Relaxed structures from a DFT study of a Ga dangling bond (backed by three N) near the interface of SiO2 on the polar faces of Al0.25Ga0.75N

They can include metastable forms and reference structures, such as a clean host or a free molecule. Learned potentials proposed many of the starting structures, and made any amorphous part.

A reaction's end (Al20Ga59H7N75O74Si33, net moment 1 μB), relaxed in r2SCAN:
268
Lattice="11.4786 0 0 -0.4415 11.4701 0 0.8757 -0.6175 24.9292" pbc="T T T"
N 2.272 8.837 0.432
N 8.471 7.177 0.487
N 4.595 11.058 0.571
N 9.377 4.154 0.669
N 6.219 4.892 0.733
N 3.271 5.715 0.704
N 0.134 6.443 0.687
N 5.401 7.929 0.669
N 1.008 3.391 0.832
N 10.73 9.562 0.827
N 7.758 10.318 0.822
N 1.85 0.411 0.852
N 10.348 1.132 0.916
N 7.199 1.901 0.852
N 4.107 2.696 0.945
Ga 8.007 5.404 1.245
Ga 10.269 7.712 1.221
Ga 4.069 9.294 1.201
Ga 6.767 0.081 1.332
Ga 3.716 0.847 1.295
Ga 11.128 4.696 1.322
Ga 1.895 7.028 1.251
Ga 7.194 8.512 1.297
Al 1.025 10.064 1.271
Al 0.567 1.655 1.446
Ga 8.986 2.39 1.391
Ga 2.759 3.974 1.414
Al 4.995 6.172 1.362
Al 9.459 10.852 1.418
Ga 5.886 3.168 1.487
N 8.007 5.449 3.229
N 1.946 7.015 3.236
N 10.248 7.723 3.197
N 7.13 8.486 3.242
N 4.079 9.226 3.202
N 1.073 9.986 3.185
N 6.745 0.09 3.282
N 3.697 0.856 3.27
N 0.6 1.648 3.309
N 8.945 2.408 3.333
N 2.779 4 3.345
N 11.142 4.691 3.266
N 4.979 6.22 3.261
N 9.416 10.796 3.292
N 5.881 3.208 3.398
Ga 10.754 9.503 3.848
Ga 1.921 0.329 3.865
Ga 10.295 1.127 3.91
Ga 4.092 2.657 3.931
Ga 1.004 3.441 3.934
Ga 9.366 4.212 3.911
Al 6.29 4.978 3.908
Al 3.235 5.751 3.893
Ga 0.137 6.482 3.856
Ga 8.487 7.223 3.875
Al 5.394 7.989 3.851
Al 2.354 8.762 3.863
Ga 7.631 10.276 3.896
Ga 4.544 11.021 3.9
Ga 7.181 1.875 3.951
N 1.906 0.342 5.814
N 10.287 1.12 5.843
N 6.292 4.977 5.802
N 3.203 5.761 5.793
N 0.158 6.453 5.826
N 8.49 7.247 5.826
N 5.381 8.03 5.762
N 2.374 8.743 5.787
N 10.743 9.514 5.797
N 7.16 1.843 5.887
N 4.082 2.656 5.871
N 0.967 3.454 5.865
N 9.414 4.219 5.857
N 7.588 10.313 5.85
N 4.566 11.01 5.867
Ga 0.583 1.633 6.448
Ga 8.949 2.404 6.44
Al 11.155 4.705 6.444
Al 1.898 6.988 6.403
Ga 10.273 7.737 6.435
Al 4.106 9.256 6.438
Ga 1.029 10.026 6.439
Ga 9.395 10.788 6.418
Al 6.732 0.091 6.464
Ga 3.672 0.847 6.458
Ga 5.866 3.191 6.475
Ga 2.753 3.97 6.45
Ga 8.046 5.465 6.498
Ga 4.976 6.251 6.495
Ga 7.143 8.509 6.473
N 11.155 4.679 8.33
N 1.898 6.97 8.292
N 6.723 0.112 8.359
N 3.641 0.893 8.417
N 0.612 1.594 8.392
N 8.944 2.393 8.36
N 5.833 3.229 8.431
N 2.785 3.933 8.389
N 7.998 5.439 8.449
N 10.24 7.756 8.378
N 7.101 8.485 8.435
N 4.14 9.231 8.352
N 1.03 10.086 8.414
N 9.393 10.782 8.352
N 5.024 6.249 8.486
Al 4.087 2.686 8.931
Ga 2.353 8.736 8.938
Al 1.916 0.379 8.983
Ga 10.275 1.111 8.951
Ga 7.176 1.911 9.011
Ga 1.008 3.407 9.021
Ga 9.386 4.174 9.001
Ga 0.112 6.478 8.95
Ga 10.71 9.528 9.004
Ga 7.616 10.286 8.978
Ga 4.529 11.036 9.007
Al 6.282 4.954 9.119
Ga 3.224 5.714 9.055
Ga 8.474 7.235 9.074
Al 5.392 8.011 9.134
N 4.069 2.709 10.782
N 1.93 0.391 10.935
N 10.273 1.125 10.859
N 9.398 4.111 10.922
N 0.129 6.498 10.855
N 2.326 8.707 10.881
N 7.646 10.295 10.895
N 7.236 1.913 10.96
N 0.966 3.326 10.983
N 3.174 5.756 11.016
N 8.48 7.229 11.013
N 10.73 9.563 10.999
N 4.501 11.02 10.997
N 6.281 4.927 11.083
N 5.326 8.083 11.114
Ga 1.059 10.045 11.331
Ga 3.741 0.969 11.416
Ga 6.753 0.119 11.514
Al 0.521 1.558 11.529
Al 8.995 2.371 11.543
Ga 11.161 4.694 11.467
Al 1.829 6.98 11.453
Ga 9.38 10.84 11.502
Ga 5.805 3.08 11.583
Ga 8.114 5.407 11.648
Ga 2.745 3.91 11.683
Ga 10.269 7.729 11.693
Ga 7.185 8.54 11.664
Al 3.939 9.327 11.694
Ga 4.947 6.228 11.77
O 5.163 2.036 13.058
O 11.73 1.002 13.157
O 9.306 2.149 13.239
O 1.495 6.931 13.221
H 10.355 7.855 13.213
O 3.02 9.593 13.236
O 6.925 -0.103 13.282
O 11.305 5.128 13.267
O 8.618 5.217 13.385
H 0.799 6.176 13.418
O 7.548 8.909 13.432
O 5.034 6.176 13.618
O 9.111 11.049 13.652
Si 10.31 1.096 13.924
H 2.116 7.092 13.974
Si 7.539 10.408 14.002
Si 9.986 5.199 14.212
Si 5.26 2.249 14.67
Si 3.179 9.238 14.822
O 6.396 3.416 14.896
Si 4.262 6.298 15.019
O 3.296 7.621 14.956
O 3.748 2.622 15.145
O 3.112 5.137 15.14
O 10.154 3.966 15.231
O 10.078 6.521 15.179
O 4.581 9.893 15.193
O 10.65 1.441 15.47
O 5.67 0.977 15.567
O 7.095 10.532 15.56
O 1.188 3.244 15.659
Si 2.743 3.699 15.798
O 1.941 9.589 15.83
Si 11.105 2.927 15.997
O 7.826 5.511 16
Si 5.556 10.919 15.954
Si 7.186 3.997 16.19
O 5.185 6.436 16.369
Si 8.991 6.641 16.357
O 8.677 8.237 16.595
O 10.938 9.679 16.692
O 8.213 2.913 16.815
Si 1.008 9.425 17.168
O 6.041 4.177 17.328
O 3.047 3.821 17.359
Si 9.5 9.382 17.422
O 5.206 10.649 17.491
O 10.715 3.033 17.576
Si 5.693 5.698 17.756
O 9.566 6.164 17.795
O 8.595 10.698 17.756
O 1.108 7.962 17.918
Si 9.18 2.918 18.133
O 1.488 10.564 18.237
O 7.015 6.248 18.567
Si 3.18 4.626 18.735
O 4.451 5.641 18.774
O 1.884 5.57 18.927
O 9.945 8.889 18.907
Si 5.506 -0.402 19.036
O 9.057 1.556 18.971
Si 8.535 5.75 18.98
Si 8.552 0.035 19.106
O 8.697 4.137 19.105
O 4.539 0.901 19.158
Si 1.44 7.086 19.272
O 6.99 0.058 19.429
Si 1.747 -0.353 19.763
O 3.417 3.446 19.795
O 4.547 9.739 19.836
O 2.132 1.204 19.958
O 2.668 7.844 19.999
Si 3.614 1.875 20.089
Si 10.049 9.814 20.246
O 11.261 10.869 20.2
O 8.999 6.476 20.339
O 11.663 6.856 20.296
O 8.746 10.739 20.386
Si 3.334 9.126 20.729
O 2.227 10.303 20.807
Si 10.287 7.101 21.103
O 10.189 8.693 21.377
O 4.344 1.931 21.523
O 5.752 -0.255 22.091
O 3.657 8.663 22.257
Si 5.237 1.168 22.608
O 10.159 6.445 22.614
O 6.16 8.63 23.137
O 5.336 4.17 23.225
O 1.546 7.31 23.219
O 11.487 4.242 23.274
O 2.741 4.709 23.319
O 6.446 1.929 23.379
O 10.168 1.907 23.367
O 8.771 4.104 23.359
O 7.404 6.252 23.383
O 8.182 -0.567 23.55
O 1.528 0.88 23.476
O 4.683 6.598 23.519
O 8.742 8.326 23.536
Si 2.682 8.383 23.543
Ga 5.997 10.363 23.517
O 1.985 9.867 23.648
O 10.32 10.353 23.603
O 4.107 0.667 23.738
Ga 7.011 3.717 23.719
Ga 1.171 5.569 23.662
Si 8.961 6.741 23.676
Si 10.194 3.453 23.781
Si 4.192 5.071 23.831
Si 6.149 7.23 23.82
Ga 11.263 0.594 23.865
Si 2.695 -0.053 24.021
Si 8.847 9.854 23.979
H 1.912 2.762 24.735
H 11.551 9.037 24.734
H 8.034 1.258 24.756
H 5.075 2.127 24.862

A reaction's end (Al20Ga59H7N75O74Si33, net moment 1 μB), relaxed in r2SCAN:
268
Lattice="11.4786 0 0 -0.4415 11.4701 0 0.8757 -0.6175 24.9292" pbc="T T T"
N 2.269 8.833 0.428
N 8.467 7.175 0.48
N 4.596 11.05 0.568
N 9.371 4.151 0.662
N 6.215 4.888 0.728
N 3.268 5.71 0.696
N 0.13 6.44 0.678
N 5.397 7.923 0.662
N 1.003 3.387 0.828
N 10.723 9.557 0.823
N 7.755 10.314 0.817
N 1.842 0.406 0.855
N 10.344 1.13 0.913
N 7.193 1.896 0.85
N 4.101 2.694 0.941
Ga 8.002 5.402 1.238
Ga 1.891 7.023 1.243
Ga 10.263 7.707 1.213
Ga 4.066 9.289 1.196
Ga 6.764 0.076 1.33
Ga 3.713 0.841 1.284
Ga 11.123 4.693 1.315
Ga 7.19 8.509 1.291
Al 1.018 10.058 1.265
Al 0.562 1.652 1.445
Ga 8.98 2.387 1.385
Ga 2.753 3.971 1.409
Al 4.991 6.167 1.356
Al 9.454 10.849 1.413
Ga 5.879 3.163 1.483
N 7.998 5.446 3.224
N 1.939 7.009 3.228
N 10.238 7.718 3.188
N 7.124 8.482 3.236
N 4.073 9.222 3.196
N 1.065 9.98 3.179
N 6.739 0.086 3.28
N 3.691 0.852 3.262
N 0.592 1.644 3.307
N 8.936 2.404 3.328
N 2.772 3.995 3.341
N 11.133 4.686 3.26
N 4.973 6.215 3.255
N 9.408 10.792 3.285
N 5.873 3.204 3.395
Ga 0.128 6.479 3.845
Al 5.389 7.985 3.844
Ga 10.744 9.498 3.84
Ga 1.916 0.324 3.855
Ga 10.285 1.121 3.903
Ga 7.172 1.871 3.949
Ga 4.085 2.651 3.927
Ga 0.995 3.438 3.929
Ga 9.355 4.208 3.904
Al 6.282 4.973 3.904
Al 3.228 5.746 3.885
Ga 8.479 7.219 3.872
Al 2.347 8.758 3.853
Ga 7.624 10.271 3.894
Ga 4.537 11.018 3.895
N 1.899 0.337 5.803
N 10.271 1.112 5.835
N 6.282 4.97 5.799
N 3.195 5.755 5.786
N 0.145 6.451 5.813
N 8.481 7.243 5.824
N 5.375 8.025 5.753
N 2.366 8.739 5.773
N 10.73 9.508 5.786
N 7.578 10.308 5.849
N 7.147 1.84 5.885
N 4.073 2.65 5.871
N 0.955 3.449 5.863
N 9.399 4.215 5.85
N 4.556 11.008 5.863
Ga 0.568 1.619 6.43
Ga 8.937 2.399 6.433
Ga 2.744 3.965 6.443
Al 11.139 4.707 6.429
Al 1.885 6.986 6.382
Ga 10.264 7.734 6.435
Al 4.1 9.251 6.426
Ga 1.015 10.02 6.423
Ga 9.386 10.779 6.417
Al 6.723 0.087 6.461
Ga 3.66 0.841 6.458
Ga 5.855 3.188 6.477
Ga 8.035 5.463 6.495
Ga 4.97 6.249 6.486
Ga 7.134 8.504 6.474
N 11.131 4.683 8.313
N 1.882 6.97 8.264
N 4.139 9.225 8.335
N 6.714 0.11 8.357
N 3.625 0.887 8.427
N 0.59 1.571 8.373
N 8.928 2.387 8.353
N 5.815 3.226 8.441
N 2.769 3.928 8.391
N 7.981 5.44 8.448
N 10.233 7.754 8.379
N 7.094 8.479 8.439
N 1.012 10.078 8.385
N 9.383 10.77 8.352
N 5.017 6.249 8.477
Ga 10.252 1.099 8.945
Al 4.074 2.678 8.931
Ga 2.338 8.739 8.912
Al 1.891 0.354 8.978
Ga 7.163 1.906 9.013
Ga 0.964 3.389 8.957
Ga 9.363 4.17 8.99
Ga 3.21 5.74 9.016
Ga 0.11 6.48 8.951
Ga 10.711 9.523 9.02
Ga 7.607 10.28 8.978
Ga 4.521 11.024 8.998
Al 6.269 4.955 9.128
Ga 8.472 7.232 9.082
Al 5.382 8.008 9.132
N 4.034 2.705 10.812
N 2.33 8.706 10.824
N 1.897 0.364 10.928
N 10.244 1.117 10.855
N 0.925 3.305 10.909
N 9.373 4.1 10.908
N 0.128 6.491 10.86
N 7.633 10.294 10.895
N 7.213 1.913 10.962
N 3.161 5.756 10.982
N 8.482 7.229 11.024
N 10.728 9.559 11.015
N 4.491 11.015 10.994
N 6.273 4.932 11.101
N 5.314 8.074 11.126
Ga 3.694 0.931 11.373
Ga 2.678 3.941 11.386
Ga 11.129 4.696 11.428
Ga 1.072 10.003 11.431
Ga 6.74 0.116 11.516
Al 0.493 1.54 11.503
Al 1.82 7.008 11.535
Ga 9.37 10.829 11.509
Al 8.975 2.366 11.551
Ga 5.801 3.088 11.61
Ga 8.123 5.41 11.667
Ga 10.282 7.724 11.714
Ga 7.18 8.539 11.664
Al 3.905 9.314 11.679
Ga 4.926 6.23 11.79
O 11.718 1.033 13.149
O 5.167 2.125 13.104
O 2.246 4.026 13.241
O 11.402 4.976 13.24
H 10.417 7.815 13.235
O 2.907 9.633 13.18
O 6.934 -0.071 13.284
O 9.293 2.159 13.25
H 1.275 4.365 13.37
O 8.746 5.252 13.373
O 7.537 8.922 13.428
O 4.928 6.026 13.638
O 9.103 11.059 13.676
H 2.779 4.633 13.809
Si 10.305 1.111 13.935
Si 7.524 10.417 14.012
Si 10.11 5.186 14.21
Si 5.325 2.322 14.707
Si 3.129 9.277 14.773
O 6.466 3.487 14.886
O 3.407 7.707 14.955
Si 4.253 6.35 15.071
O 4.471 10.098 15.076
O 3.833 2.691 15.245
O 10.187 6.508 15.183
O 10.242 3.975 15.267
O 3.108 5.181 15.344
O 10.674 1.443 15.48
O 5.779 1.068 15.603
O 7.036 10.498 15.561
O 1.247 3.211 15.791
O 1.916 9.601 15.815
Si 5.511 10.97 15.928
Si 2.793 3.684 15.958
O 7.891 5.547 15.986
Si 11.144 2.909 16.052
Si 7.244 4.046 16.191
Si 9.076 6.65 16.341
O 5.227 6.477 16.39
O 8.736 8.242 16.56
O 10.953 9.72 16.703
O 8.256 2.949 16.815
Si 1.019 9.445 17.168
O 6.09 4.216 17.324
Si 9.517 9.398 17.411
O 3.107 3.755 17.509
O 5.105 10.666 17.451
O 10.735 3.007 17.622
O 8.602 10.71 17.732
Si 5.731 5.729 17.769
O 9.615 6.179 17.797
O 1.114 7.984 17.926
Si 9.19 2.928 18.153
O 1.51 10.582 18.241
O 7.058 6.282 18.566
Si 3.227 4.652 18.831
O 4.504 5.654 18.808
O 1.928 5.603 18.948
O 9.941 8.9 18.9
Si 5.47 -0.371 19.001
O 9.028 1.565 18.981
Si 8.572 5.775 18.976
Si 8.541 0.036 19.082
O 8.721 4.16 19.114
O 4.544 0.96 19.165
Si 1.453 7.114 19.279
O 6.973 0.043 19.362
Si 1.742 -0.322 19.759
O 4.518 9.786 19.828
O 2.129 1.238 19.947
O 3.433 3.502 19.93
O 2.669 7.88 20.013
Si 3.61 1.905 20.121
Si 10.045 9.832 20.234
O 11.248 10.9 20.174
O 9.02 6.5 20.34
O 11.678 6.871 20.3
O 8.728 10.741 20.367
Si 3.323 9.169 20.738
O 2.208 10.339 20.824
Si 10.304 7.124 21.107
O 10.206 8.718 21.372
O 4.32 1.901 21.563
O 5.775 -0.259 22.086
O 3.656 8.7 22.265
Si 5.241 1.147 22.623
O 10.171 6.46 22.615
O 6.163 8.622 23.127
O 5.339 4.173 23.214
O 1.559 7.3 23.204
O 8.768 4.099 23.349
O 11.483 4.24 23.267
O 2.74 4.699 23.315
O 6.439 1.924 23.394
O 10.17 1.903 23.361
O 7.407 6.249 23.376
O 8.184 -0.567 23.548
O 1.535 0.88 23.475
O 4.678 6.597 23.509
O 8.741 8.328 23.527
Si 2.679 8.384 23.541
Ga 6.002 10.352 23.516
O 10.322 10.354 23.605
Ga 7.009 3.714 23.715
Ga 1.171 5.564 23.654
Si 8.962 6.744 23.669
O 1.956 9.855 23.661
O 4.12 0.619 23.752
Si 10.191 3.449 23.773
Si 4.191 5.067 23.822
Si 6.147 7.223 23.812
Ga 11.266 0.595 23.863
Si 2.689 -0.066 24.025
Si 8.848 9.854 23.976
H 1.908 2.756 24.732
H 11.546 9.034 24.731
H 8.025 1.253 24.754
H 5.074 2.129 24.858

A reaction's end (Al20Ga59H7N75O74Si33, net moment 1 μB), relaxed in r2SCAN:
268
Lattice="11.4786 0 0 -0.4415 11.4701 0 0.8757 -0.6175 24.9292" pbc="T T T"
N 2.257 8.836 0.429
N 8.454 7.179 0.491
N 4.577 11.053 0.567
N 9.356 4.153 0.667
N 6.201 4.89 0.729
N 3.254 5.714 0.699
N 0.116 6.443 0.68
N 5.386 7.923 0.667
N 1.83 0.409 0.848
N 7.178 1.898 0.849
N 0.989 3.39 0.828
N 10.711 9.559 0.824
N 7.737 10.313 0.817
N 10.328 1.132 0.915
N 4.087 2.695 0.941
Ga 7.987 5.403 1.242
Ga 1.877 7.026 1.244
Ga 10.251 7.708 1.217
Ga 4.052 9.289 1.196
Ga 6.747 0.079 1.328
Ga 3.697 0.844 1.288
Ga 11.109 4.695 1.316
Ga 7.173 8.51 1.296
Al 1.006 10.061 1.265
Al 0.547 1.653 1.442
Ga 8.963 2.389 1.387
Ga 2.739 3.973 1.408
Al 4.976 6.168 1.36
Al 9.438 10.85 1.41
Ga 5.864 3.165 1.483
N 7.979 5.442 3.227
N 1.922 7.006 3.234
N 10.222 7.715 3.193
N 7.104 8.48 3.241
N 4.054 9.219 3.199
N 1.048 9.979 3.182
N 6.718 0.086 3.278
N 3.672 0.851 3.264
N 0.575 1.644 3.305
N 8.915 2.403 3.33
N 2.755 3.995 3.341
N 11.117 4.685 3.262
N 4.955 6.212 3.262
N 9.387 10.791 3.284
N 5.855 3.202 3.395
Ga 10.724 9.497 3.836
Ga 1.897 0.325 3.858
Ga 10.266 1.123 3.899
Ga 4.067 2.651 3.928
Ga 0.981 3.437 3.929
Ga 9.339 4.206 3.905
Al 6.264 4.969 3.91
Al 3.21 5.742 3.893
Ga 0.113 6.475 3.851
Ga 8.458 7.216 3.869
Al 5.368 7.981 3.85
Al 2.33 8.753 3.858
Ga 7.601 10.271 3.891
Ga 4.517 11.015 3.894
Ga 7.15 1.87 3.953
N 1.874 0.334 5.806
N 10.249 1.113 5.831
N 6.261 4.962 5.808
N 3.175 5.745 5.798
N 0.129 6.443 5.824
N 8.455 7.234 5.819
N 5.349 8.018 5.763
N 2.344 8.728 5.786
N 10.702 9.504 5.784
N 7.547 10.305 5.846
N 7.121 1.834 5.891
N 4.052 2.644 5.867
N 0.941 3.448 5.862
N 9.383 4.211 5.852
N 4.531 11.001 5.858
Ga 0.545 1.626 6.43
Ga 8.912 2.398 6.434
Al 11.122 4.693 6.437
Al 1.869 6.971 6.4
Ga 10.236 7.724 6.417
Al 4.079 9.251 6.434
Ga 0.989 10.015 6.412
Ga 9.353 10.782 6.401
Al 6.689 0.082 6.468
Ga 3.643 0.838 6.46
Ga 5.826 3.18 6.495
Ga 2.73 3.95 6.46
Ga 8.016 5.453 6.501
Ga 4.949 6.238 6.495
Ga 7.113 8.498 6.471
N 11.118 4.665 8.323
N 1.868 6.946 8.302
N 9.338 10.773 8.334
N 6.665 0.1 8.364
N 3.599 0.878 8.412
N 0.562 1.588 8.369
N 8.903 2.387 8.353
N 2.762 3.906 8.407
N 10.195 7.736 8.359
N 7.069 8.468 8.433
N 4.11 9.226 8.351
N 0.977 10.065 8.38
N 5.786 3.215 8.457
N 7.967 5.427 8.453
N 4.996 6.233 8.49
Al 1.866 0.365 8.941
Ga 10.226 1.1 8.929
Ga 0.059 6.461 8.923
Ga 2.319 8.74 8.884
Ga 7.139 1.894 9.014
Al 4.048 2.646 8.996
Ga 0.973 3.395 9.013
Ga 9.351 4.161 9.013
Ga 3.212 5.682 9.045
Ga 10.648 9.511 8.966
Ga 7.56 10.277 8.971
Al 6.258 4.94 9.139
Ga 8.439 7.219 9.085
Al 5.36 7.998 9.131
Ga 4.471 11.036 9.055
N 1.828 0.355 10.841
N 10.211 1.105 10.841
N 11.569 6.491 10.843
N 2.27 8.702 10.839
N 7.208 1.895 10.949
N 4.023 2.64 10.857
N 9.377 4.098 10.932
N 7.577 10.289 10.886
N 0.935 3.306 10.967
N 3.149 5.739 11.049
N 8.462 7.22 11.028
N 10.649 9.538 10.956
N 6.27 4.926 11.104
N 5.298 8.059 11.096
N 4.416 11.002 11.051
Al 1.802 6.961 11.23
Ga 0.969 10.028 11.218
Al 0.459 1.537 11.443
Ga 6.68 0.118 11.531
Al 8.955 2.359 11.544
Ga 11.147 4.674 11.507
Ga 9.312 10.823 11.47
Ga 3.588 0.91 11.563
Ga 5.787 3.075 11.588
Ga 2.704 3.879 11.717
Ga 8.119 5.399 11.698
Ga 10.241 7.723 11.71
Ga 7.151 8.531 11.657
Al 3.902 9.266 11.701
Ga 4.942 6.225 11.804
O 11.743 0.989 13.113
O 5.384 2.161 13.148
O 9.331 2.151 13.234
O 11.445 5.163 13.232
H 10.495 7.884 13.212
O 3.015 9.246 13.241
O 6.95 -0.082 13.289
O 2.876 0.882 13.399
O 8.766 5.3 13.4
O 7.561 8.912 13.411
H 1.879 0.858 13.478
O 5.051 6.251 13.637
O 9.115 11.05 13.677
Si 10.319 1.091 13.92
Si 7.532 10.4 14.009
H 3.209 1.548 14.053
Si 10.165 5.257 14.201
Si 5.455 2.369 14.732
Si 3.205 9.217 14.858
O 6.509 3.578 14.978
O 3.87 2.661 15.14
O 3.179 5.187 15.148
Si 4.356 6.335 15.089
O 4.394 10.276 15.072
O 10.308 4.002 15.219
O 10.223 6.553 15.211
O 3.593 7.732 15.301
O 10.742 1.453 15.438
O 1.322 3.193 15.644
O 7.029 10.468 15.552
O 5.885 1.132 15.669
Si 2.843 3.75 15.802
O 1.907 9.561 15.797
Si 5.531 11.009 15.938
Si 11.219 2.933 15.979
O 7.982 5.525 16.072
Si 7.344 4.03 16.282
O 5.352 6.279 16.396
Si 9.132 6.663 16.386
O 8.736 8.242 16.587
O 10.96 9.707 16.71
O 8.382 2.906 16.803
Si 1.029 9.424 17.163
O 3.17 3.852 17.357
Si 9.528 9.395 17.427
O 6.25 4.125 17.483
O 5.162 10.646 17.457
O 10.859 3.005 17.568
O 8.619 10.712 17.737
Si 5.823 5.648 17.832
O 9.701 6.226 17.841
O 1.12 7.977 17.943
Si 9.324 2.909 18.137
O 1.528 10.572 18.22
O 7.133 6.25 18.628
Si 3.259 4.648 18.747
O 4.558 5.621 18.826
O 1.963 5.596 18.909
O 9.95 8.892 18.914
Si 5.523 -0.383 19.006
O 9.152 1.554 18.981
Si 8.662 5.76 19.002
Si 8.589 0.048 19.09
O 4.562 0.923 19.148
O 8.861 4.146 19.092
Si 1.496 7.101 19.279
O 7.016 0.093 19.359
Si 1.766 -0.347 19.743
O 3.426 3.454 19.802
O 4.582 9.773 19.841
O 2.147 1.209 19.942
O 2.734 7.858 19.989
Si 3.627 1.882 20.083
Si 10.068 9.82 20.246
O 11.275 10.88 20.172
O 11.746 6.861 20.337
O 9.094 6.459 20.384
O 8.753 10.734 20.378
Si 3.368 9.151 20.727
O 2.24 10.309 20.795
Si 10.366 7.114 21.139
O 10.247 8.709 21.384
O 4.341 1.93 21.525
O 5.755 -0.25 22.087
O 3.665 8.69 22.264
Si 5.23 1.166 22.609
O 10.211 6.471 22.66
O 6.161 8.628 23.138
O 5.326 4.173 23.22
O 1.554 7.306 23.206
O 11.483 4.225 23.276
O 2.728 4.71 23.315
O 6.433 1.931 23.387
O 10.145 1.904 23.367
O 8.762 4.11 23.352
O 7.408 6.255 23.379
O 8.169 -0.564 23.549
O 1.513 0.881 23.475
O 4.677 6.598 23.512
O 8.739 8.329 23.521
Si 2.677 8.388 23.535
Ga 5.985 10.36 23.515
O 1.963 9.864 23.645
O 10.306 10.356 23.61
O 4.095 0.655 23.732
Ga 7.001 3.72 23.714
Ga 1.155 5.569 23.654
Si 8.965 6.748 23.677
Si 10.18 3.45 23.778
Si 4.18 5.072 23.824
Si 6.144 7.226 23.816
Ga 11.247 0.598 23.864
Si 2.678 -0.056 24.016
Si 8.832 9.854 23.975
H 1.892 2.761 24.732
H 11.533 9.033 24.731
H 8.011 1.256 24.753
H 5.057 2.127 24.858
